Relaxed crystal structures

RbCr(SO4)2 (P-3), relaxed in r2SCAN+U:
{"group": "P-3", "cell": {"a": 4.801, "c": 8.373}, "sites": [["Rb", "1a", 0, 0, 0], ["Cr", "1b", 0, 0, 0.5], ["S", "2d", "1/3", "2/3", 0.2999], ["O", "2d", "1/3", "2/3", 0.1266], ["O", "6g", 0.0626, 0.3569, 0.3591]]}

Rb2CrO3 (Cmcm), relaxed in r2SCAN+U:
{"group": "Cmcm", "cell": {"a": 12.136, "b": 6.748, "c": 5.826}, "sites": [["Rb", "8g", 0.1521, 0.2887, 0.25], ["Cr", "4c", 0, 0.8361, 0.25], ["O", "4a", 0, 0, 0], ["O", "8g", 0.1191, 0.6982, 0.25]]}

Rb2CrO3 (C2/m), relaxed in r2SCAN+U:
{"group": "C2/m", "cell": {"a": 11.575, "b": 6.054, "c": 8.136, "beta": 125.74}, "sites": [["Rb", "4i", 0.3097, 0.5, 0.203], ["Rb", "4i", 0.0625, 0.5, 0.3351], ["Cr", "4i", 0.12, 0, 0.1837], ["O", "4i", 0.2849, 0, 0.2301], ["O", "4i", 0.1236, 0, 0.3966], ["O", "4g", 0, 0.2153, 0]]}

RbCrO2 (I-42d), relaxed in r2SCAN+U:
{"group": "I-42d", "cell": {"a": 6.018, "c": 7.246}, "sites": [["Cr", "4a", 0, 0, 0], ["Rb", "4b", 0, 0, 0.5], ["O", "8d", 0.1103, 0.25, 0.125]]}
